Relaxed structures: P42/nmc Nb4O5(100) on Fm-3m Au(111)

3 cells of Nb4O5(100) on 14 of Au(111), with [001] along [1-21]; the film is strained by +4.9% and +2.1% in the plane and −2.9% along its normal. The learned potential PET-MAD placed the film on the substrate, for up to three pairs of terminations. DFT then relaxed up to 6 Å on each side of the interface, with the rest of the substrate held and the rest of the film rigid, and the same atoms of each slab alone.

The interface (70 Au, 48 Nb and 60 O atoms), relaxed in r2SCAN+rVV10:
178
Lattice="0 5.0357 0 -20.3515 0 0 0 0 38.4" pbc="T T F"
Au -17.443 1.676 7.59
Au -14.535 1.676 7.59
Au -11.628 1.676 7.59
Au -8.721 1.676 7.59
Au -5.813 1.676 7.59
Au -2.906 1.676 7.59
Au 0.001 1.676 7.59
Au -18.896 4.194 7.59
Au -15.989 4.194 7.59
Au -13.082 4.194 7.59
Au -10.174 4.194 7.59
Au -7.267 4.194 7.59
Au -4.359 4.194 7.59
Au -1.452 4.194 7.59
Au -18.898 2.514 10.018
Au -15.99 2.514 10.018
Au -13.083 2.514 10.018
Au -10.176 2.514 10.018
Au -7.268 2.514 10.018
Au -4.361 2.514 10.018
Au -1.454 2.514 10.018
Au -17.444 5.032 10.018
Au -14.537 5.032 10.018
Au -11.629 5.032 10.018
Au -8.722 5.032 10.018
Au -5.815 5.032 10.018
Au -2.907 5.032 10.018
Au 0 5.032 10.018
Au -18.898 0.839 12.389
Au -15.99 0.839 12.389
Au -13.083 0.839 12.389
Au -10.176 0.839 12.389
Au -7.268 0.839 12.389
Au -4.361 0.839 12.389
Au -1.454 0.839 12.389
Au -17.444 3.357 12.389
Au -14.537 3.357 12.389
Au -11.629 3.357 12.389
Au -8.722 3.357 12.389
Au -5.815 3.357 12.389
Au -2.907 3.357 12.389
Au 0 3.357 12.389
Au -18.895 4.118 14.649
Au -13.083 4.118 14.649
Au -15.989 4.086 14.651
Au -10.118 4.208 14.749
Au -1.508 4.207 14.749
Au -17.432 1.627 14.795
Au -14.545 1.627 14.795
Au -11.554 1.726 14.808
Au -0.072 1.726 14.808
Au -8.657 1.79 14.756
Au -2.969 1.789 14.755
Au -5.813 1.85 14.761
Au -7.241 4.307 14.98
Au -4.384 4.306 14.979
Au -20.187 4.931 16.933
Au -11.788 4.932 16.933
Au -17.377 4.8 16.951
Au -14.599 4.801 16.951
Au -8.98 0.33 17.087
Au -2.642 0.33 17.087
Au -5.809 0.541 17.204
Au -18.792 2.306 17.332
Au -13.183 2.307 17.331
Au -7.329 2.979 17.941
Au -4.292 2.979 17.942
Au -10.247 2.838 17.988
Au -1.375 2.837 17.988
Au -15.987 2.649 18.177
Nb -10.672 0.456 19.387
Nb -7.655 0.522 19.415
Nb -3.964 0.522 19.416
Nb -0.947 0.456 19.387
Nb -17.454 0.587 19.465
Nb -14.516 0.588 19.465
O -19.347 4.908 19.749
O -12.623 4.908 19.749
O -5.809 5.001 19.988
Nb -9.168 2.999 20.602
Nb -2.451 2.999 20.602
O -17.946 2.047 20.763
O -14.024 2.048 20.763
O -11.126 1.963 20.77
O -7.267 1.983 20.832
O -4.351 1.983 20.833
O -0.492 1.963 20.77
Nb -15.984 2.991 20.844
Nb -19.423 3.444 21.247
Nb -12.547 3.444 21.247
O -10.61 4.455 21.226
O -1.008 4.454 21.226
Nb -5.809 3.415 21.253
O -17.424 4.458 21.252
O -14.546 4.458 21.251
O -7.793 4.462 21.257
O -3.826 4.463 21.257
O -15.986 2.005 22.547
O -9.208 2.088 22.501
O -2.409 2.088 22.501
Nb -18.057 0.934 22.633
Nb -13.911 0.933 22.632
Nb -7.19 0.943 22.649
Nb -4.427 0.943 22.65
Nb -11.203 0.952 22.623
Nb -0.414 0.951 22.622
Nb -19.383 3.467 23.942
Nb -12.587 3.467 23.942
Nb -5.81 3.483 23.941
O -17.464 4.5 23.985
O -14.507 4.503 23.987
O -10.665 4.501 23.985
O -7.736 4.497 23.994
O -3.884 4.494 23.993
O -0.955 4.504 23.986
O -17.91 2.02 24.462
O -14.057 2.021 24.459
O -11.126 2.02 24.462
O -7.273 2.021 24.459
O -4.343 2.02 24.462
O -0.489 2.021 24.459
Nb -15.983 3.073 24.505
Nb -9.199 3.073 24.505
Nb -2.415 3.073 24.505
Nb -17.363 0.523 25.841
Nb -14.616 0.536 25.842
Nb -10.579 0.523 25.841
Nb -7.832 0.536 25.842
Nb -3.795 0.523 25.841
Nb -1.048 0.536 25.842
O -19.38 4.587 25.839
O -12.596 4.587 25.839
O -5.812 4.587 25.839
Nb -15.987 3.076 27.133
Nb -9.204 3.076 27.133
Nb -2.42 3.076 27.133
O -17.899 1.986 27.249
O -14.077 1.99 27.249
O -11.115 1.986 27.249
O -7.293 1.99 27.249
O -4.331 1.986 27.249
O -0.509 1.99 27.249
Nb -19.379 3.411 27.71
Nb -12.595 3.411 27.71
Nb -5.812 3.411 27.71
O -17.472 4.484 27.656
O -14.506 4.489 27.656
O -10.688 4.484 27.656
O -7.722 4.489 27.656
O -3.904 4.484 27.656
O -0.939 4.489 27.656
O -15.984 1.812 28.984
O -9.2 1.812 28.984
O -2.416 1.812 28.984
Nb -18.022 0.868 29.131
Nb -13.948 0.866 29.131
Nb -11.238 0.868 29.131
Nb -7.165 0.866 29.131
Nb -4.455 0.868 29.131
Nb -0.381 0.866 29.131
Nb -19.375 3.437 30.278
Nb -12.591 3.437 30.278
Nb -5.807 3.437 30.278
Nb -15.984 3.042 30.45
Nb -9.2 3.042 30.45
Nb -2.417 3.042 30.45
O -17.418 4.482 30.421
O -14.548 4.482 30.427
O -10.634 4.482 30.421
O -7.764 4.482 30.427
O -3.85 4.482 30.421
O -0.98 4.482 30.427
O -17.781 2.119 30.778
O -14.188 2.117 30.776
O -10.997 2.119 30.778
O -7.404 2.117 30.776
O -4.214 2.119 30.778
O -0.621 2.117 30.776

The strained slab of P42/nmc Nb4O5(100) alone (48 Nb and 60 O atoms), relaxed in r2SCAN+rVV10:
108
Lattice="0 5.0357 0 -20.3515 0 0 0 0 25.6" pbc="T T F"
O -19.245 0.042 6.859
O -12.461 0.044 6.858
O -5.678 0.039 6.862
Nb -17.302 0.275 7.487
Nb -10.519 0.275 7.487
Nb -3.733 0.274 7.487
Nb -14.239 0.387 7.644
Nb -7.456 0.387 7.644
Nb -0.672 0.387 7.644
O -14.081 2.069 8.593
O -7.297 2.07 8.593
O -0.513 2.069 8.593
Nb -16.027 2.978 8.626
Nb -9.243 2.978 8.626
Nb -2.459 2.977 8.626
O -17.882 1.905 8.704
O -11.098 1.905 8.705
O -4.314 1.905 8.704
Nb -19.322 3.423 9.332
Nb -12.538 3.423 9.332
Nb -5.754 3.422 9.331
O -17.428 4.43 9.331
O -14.484 4.372 9.306
O -10.645 4.43 9.332
O -7.7 4.372 9.306
O -3.86 4.43 9.332
O -0.916 4.372 9.306
O -15.98 2.053 10.518
O -9.197 2.052 10.518
O -2.413 2.052 10.518
Nb -13.95 0.936 10.591
Nb -7.166 0.936 10.591
Nb -0.382 0.936 10.591
Nb -18.029 0.961 10.601
Nb -11.245 0.961 10.601
Nb -4.462 0.961 10.601
Nb -19.377 3.459 11.945
Nb -12.594 3.459 11.945
Nb -5.81 3.459 11.945
O -17.466 4.52 11.97
O -14.502 4.527 11.972
O -10.682 4.52 11.97
O -7.718 4.527 11.971
O -3.898 4.52 11.97
O -0.934 4.527 11.972
O -17.909 2.032 12.434
O -14.055 2.032 12.432
O -11.125 2.032 12.434
O -7.272 2.032 12.432
O -4.341 2.032 12.434
O -0.488 2.032 12.432
Nb -15.981 3.084 12.477
Nb -9.197 3.084 12.477
Nb -2.414 3.084 12.477
Nb -17.362 0.535 13.813
Nb -14.615 0.548 13.814
Nb -10.578 0.535 13.813
Nb -7.831 0.548 13.814
Nb -3.794 0.535 13.813
Nb -1.047 0.548 13.814
O -19.378 4.599 13.812
O -12.594 4.599 13.812
O -5.811 4.599 13.812
Nb -15.986 3.088 15.106
Nb -9.202 3.088 15.106
Nb -2.418 3.088 15.106
O -17.897 1.998 15.222
O -14.075 2.002 15.222
O -11.113 1.998 15.222
O -7.291 2.002 15.222
O -4.33 1.998 15.222
O -0.508 2.002 15.222
O -17.471 4.496 15.629
O -14.505 4.501 15.629
O -10.687 4.496 15.629
O -7.721 4.501 15.629
O -3.903 4.496 15.629
O -0.937 4.501 15.629
Nb -19.378 3.423 15.682
Nb -12.594 3.423 15.682
Nb -5.81 3.423 15.682
O -15.983 1.824 16.956
O -9.199 1.824 16.956
O -2.415 1.824 16.956
Nb -18.021 0.88 17.104
Nb -13.947 0.878 17.104
Nb -11.237 0.88 17.104
Nb -7.163 0.878 17.104
Nb -4.453 0.88 17.104
Nb -0.38 0.878 17.104
Nb -19.374 3.449 18.25
Nb -12.59 3.449 18.25
Nb -5.806 3.449 18.25
Nb -15.983 3.054 18.422
Nb -9.199 3.054 18.422
Nb -2.415 3.054 18.422
O -17.417 4.494 18.394
O -14.547 4.494 18.399
O -10.633 4.494 18.394
O -7.763 4.494 18.399
O -3.849 4.494 18.394
O -0.979 4.494 18.399
O -14.187 2.129 18.748
O -7.403 2.129 18.748
O -0.619 2.129 18.748
O -17.78 2.131 18.751
O -10.996 2.131 18.751
O -4.212 2.131 18.751

The interface (70 Au, 48 Nb and 60 O atoms), relaxed in r2SCAN+rVV10:
178
Lattice="0 5.0357 0 -20.3515 0 0 0 0 38.4" pbc="T T F"
Au -17.443 1.676 7.207
Au -14.535 1.676 7.207
Au -11.628 1.676 7.207
Au -8.721 1.676 7.207
Au -5.813 1.676 7.207
Au -2.906 1.676 7.207
Au 0.001 1.676 7.207
Au -18.896 4.194 7.207
Au -15.989 4.194 7.207
Au -13.082 4.194 7.207
Au -10.174 4.194 7.207
Au -7.267 4.194 7.207
Au -4.359 4.194 7.207
Au -1.452 4.194 7.207
Au -18.898 2.514 9.635
Au -15.99 2.514 9.635
Au -13.083 2.514 9.635
Au -10.176 2.514 9.635
Au -7.268 2.514 9.635
Au -4.361 2.514 9.635
Au -1.454 2.514 9.635
Au -17.444 5.032 9.635
Au -14.537 5.032 9.635
Au -11.629 5.032 9.635
Au -8.722 5.032 9.635
Au -5.815 5.032 9.635
Au -2.907 5.032 9.635
Au 0 5.032 9.635
Au -18.898 0.839 12.006
Au -15.99 0.839 12.006
Au -13.083 0.839 12.006
Au -10.176 0.839 12.006
Au -7.268 0.839 12.006
Au -4.361 0.839 12.006
Au -1.454 0.839 12.006
Au -17.444 3.357 12.006
Au -14.537 3.357 12.006
Au -11.629 3.357 12.006
Au -8.722 3.357 12.006
Au -5.815 3.357 12.006
Au -2.907 3.357 12.006
Au 0 3.357 12.006
Au -14.538 1.675 14.347
Au -11.633 1.674 14.349
Au -5.809 1.698 14.336
Au -0.004 1.704 14.336
Au -17.462 1.695 14.372
Au -8.702 1.689 14.369
Au -2.907 1.713 14.368
Au -18.881 4.208 14.385
Au -15.992 4.216 14.376
Au -13.083 4.168 14.379
Au -10.175 4.212 14.375
Au -7.284 4.2 14.386
Au -4.361 4.238 14.368
Au -1.456 4.24 14.367
Au -10.141 2.534 16.703
Au -16.033 2.551 16.707
Au -4.329 2.64 16.721
Au -1.476 2.644 16.723
Au -17.385 0.041 16.829
Au -8.778 0.024 16.822
Au -20.334 0.076 16.759
Au -5.839 0.065 16.763
Au -2.915 0.125 16.823
Au -13.092 2.505 16.797
Au -18.989 2.569 16.789
Au -7.176 2.556 16.795
Au -14.518 5.03 16.773
Au -11.638 5.024 16.773
Nb -19.907 1.398 19.283
Nb -13.146 1.407 19.295
Nb -6.392 1.401 19.286
O -18.065 2.394 19.317
O -15.049 2.391 19.284
O -11.249 2.392 19.294
O -8.24 2.395 19.321
O -4.503 2.382 19.255
O -1.433 2.383 19.256
O -18.573 0.028 19.734
O -14.554 0.033 19.696
O -11.751 0.031 19.696
O -7.724 0.027 19.729
O -4.948 0.037 19.721
O -0.99 0.036 19.725
Nb -16.545 0.992 19.697
Nb -9.753 0.995 19.699
Nb -2.971 0.977 19.684
O -13.152 2.5 20.928
Nb -17.918 3.577 20.948
Nb -15.171 3.575 20.921
Nb -11.126 3.577 20.925
Nb -8.38 3.576 20.948
Nb -4.353 3.573 20.91
Nb -1.588 3.571 20.914
O -19.947 2.495 20.957
O -6.349 2.497 20.952
Nb -16.537 1.011 22.344
Nb -9.758 1.011 22.344
Nb -2.972 1.013 22.345
O -18.483 5.005 22.398
O -14.594 5.006 22.382
O -11.703 5.004 22.386
O -7.811 5.009 22.394
O -4.913 4.998 22.387
O -1.032 5 22.387
O -18.001 2.466 22.795
O -15.072 2.473 22.784
O -11.225 2.47 22.783
O -8.293 2.47 22.795
O -4.433 2.468 22.787
O -1.513 2.47 22.791
Nb -19.936 1.399 22.897
Nb -13.149 1.399 22.899
Nb -6.358 1.399 22.897
Nb -18.559 3.919 24.206
Nb -14.522 3.932 24.204
Nb -11.775 3.919 24.206
Nb -7.739 3.932 24.204
Nb -4.992 3.919 24.206
Nb -0.955 3.932 24.204
O -16.539 4.904 24.203
O -9.755 4.904 24.203
O -2.971 4.904 24.203
Nb -19.93 1.383 25.54
Nb -13.146 1.383 25.54
Nb -6.362 1.383 25.54
O -18 2.435 25.585
O -15.07 2.435 25.584
O -11.216 2.435 25.585
O -8.287 2.435 25.584
O -4.432 2.435 25.585
O -1.503 2.435 25.584
O -18.458 4.977 26.037
O -14.621 4.979 26.04
O -11.674 4.977 26.037
O -7.837 4.979 26.04
O -4.89 4.977 26.037
O -1.053 4.979 26.04
Nb -16.538 1.004 26.1
Nb -9.754 1.004 26.1
Nb -2.97 1.004 26.1
Nb -17.876 3.509 27.398
Nb -15.198 3.506 27.398
Nb -11.093 3.509 27.398
Nb -8.414 3.506 27.398
Nb -4.309 3.509 27.398
Nb -1.63 3.506 27.398
O -19.929 2.294 27.52
O -13.145 2.294 27.52
O -6.361 2.294 27.52
Nb -16.538 1 28.643
Nb -9.754 1 28.643
Nb -2.97 1 28.643
O -18.46 0.018 28.781
O -14.618 0.017 28.788
O -11.677 0.018 28.781
O -7.834 0.017 28.788
O -4.893 0.018 28.781
O -1.05 0.017 28.788
O -18.02 2.429 29.303
O -15.056 2.431 29.303
O -11.236 2.429 29.303
O -8.272 2.431 29.303
O -4.452 2.429 29.303
O -1.488 2.431 29.303
Nb -19.931 1.524 29.422
Nb -13.147 1.524 29.422
Nb -6.363 1.524 29.422
Nb -18.399 4 30.46
Nb -14.648 3.996 30.465
Nb -11.616 4 30.46
Nb -7.864 3.996 30.465
Nb -4.832 4 30.46
Nb -1.081 3.996 30.465
O -16.526 4.138 31.154
O -9.743 4.138 31.154
O -2.959 4.138 31.154

The strained slab of P42/nmc Nb4O5(100) alone (48 Nb and 60 O atoms), relaxed in r2SCAN+rVV10:
108
Lattice="0 5.0357 0 -20.3515 0 0 0 0 25.6" pbc="T T F"
O -18.184 2.383 6.863
O -14.902 2.383 6.864
O -11.4 2.383 6.863
O -8.118 2.383 6.863
O -4.617 2.383 6.863
O -1.334 2.383 6.864
O -18.478 0.029 7.275
O -14.608 0.029 7.274
O -11.694 0.029 7.274
O -7.824 0.028 7.274
O -4.91 0.029 7.274
O -1.04 0.029 7.274
Nb -16.542 1.075 7.364
Nb -9.758 1.075 7.364
Nb -2.975 1.075 7.364
Nb -19.934 1.45 7.364
Nb -13.15 1.449 7.364
Nb -6.366 1.449 7.364
Nb -17.903 3.606 8.511
Nb -15.182 3.606 8.51
Nb -11.119 3.606 8.511
Nb -8.399 3.605 8.51
Nb -4.335 3.606 8.511
Nb -1.615 3.605 8.51
O -19.935 2.853 8.708
O -13.151 2.853 8.709
O -6.367 2.853 8.708
Nb -16.542 1.081 9.945
Nb -9.758 1.081 9.945
Nb -2.974 1.081 9.945
O -18.47 5 9.986
O -14.614 5.003 9.983
O -11.686 5 9.986
O -7.83 5.003 9.983
O -4.903 5.001 9.986
O -1.046 5.003 9.983
Nb -19.934 1.387 10.441
Nb -13.15 1.387 10.441
Nb -6.366 1.387 10.441
O -18.006 2.494 10.396
O -15.079 2.497 10.398
O -11.222 2.494 10.396
O -8.295 2.497 10.398
O -4.438 2.494 10.396
O -1.512 2.497 10.398
Nb -18.562 3.946 11.792
Nb -11.778 3.946 11.792
Nb -4.994 3.946 11.792
Nb -14.525 3.959 11.791
Nb -7.741 3.959 11.791
Nb -0.957 3.959 11.791
O -16.542 4.931 11.789
O -9.758 4.931 11.789
O -2.974 4.931 11.789
Nb -19.933 1.41 13.127
Nb -13.149 1.41 13.127
Nb -6.365 1.41 13.127
O -18.002 2.461 13.171
O -15.073 2.462 13.171
O -11.218 2.461 13.171
O -8.289 2.462 13.171
O -4.435 2.461 13.171
O -1.505 2.462 13.171
O -18.46 5.003 13.623
O -14.623 5.006 13.626
O -11.677 5.003 13.623
O -7.839 5.006 13.626
O -4.893 5.003 13.623
O -1.056 5.006 13.626
Nb -16.541 1.031 13.686
Nb -9.757 1.031 13.686
Nb -2.973 1.031 13.686
Nb -17.879 3.536 14.984
Nb -15.2 3.533 14.984
Nb -11.095 3.536 14.984
Nb -8.416 3.533 14.984
Nb -4.311 3.536 14.984
Nb -1.633 3.533 14.984
O -19.931 2.32 15.107
O -13.148 2.32 15.107
O -6.364 2.32 15.107
Nb -16.54 1.027 16.229
Nb -9.756 1.027 16.229
Nb -2.972 1.027 16.229
O -18.463 0.044 16.367
O -14.62 0.044 16.374
O -11.679 0.044 16.367
O -7.836 0.044 16.374
O -4.895 0.044 16.367
O -1.052 0.044 16.374
O -18.022 2.455 16.889
O -15.059 2.457 16.889
O -11.238 2.455 16.889
O -8.275 2.457 16.889
O -4.454 2.455 16.889
O -1.491 2.457 16.889
Nb -19.933 1.551 17.008
Nb -13.149 1.551 17.008
Nb -6.366 1.551 17.008
Nb -18.402 4.026 18.046
Nb -11.618 4.026 18.046
Nb -4.834 4.026 18.046
Nb -14.651 4.022 18.052
Nb -7.867 4.022 18.052
Nb -1.083 4.022 18.052
O -16.529 4.164 18.741
O -9.745 4.164 18.741
O -2.961 4.164 18.741
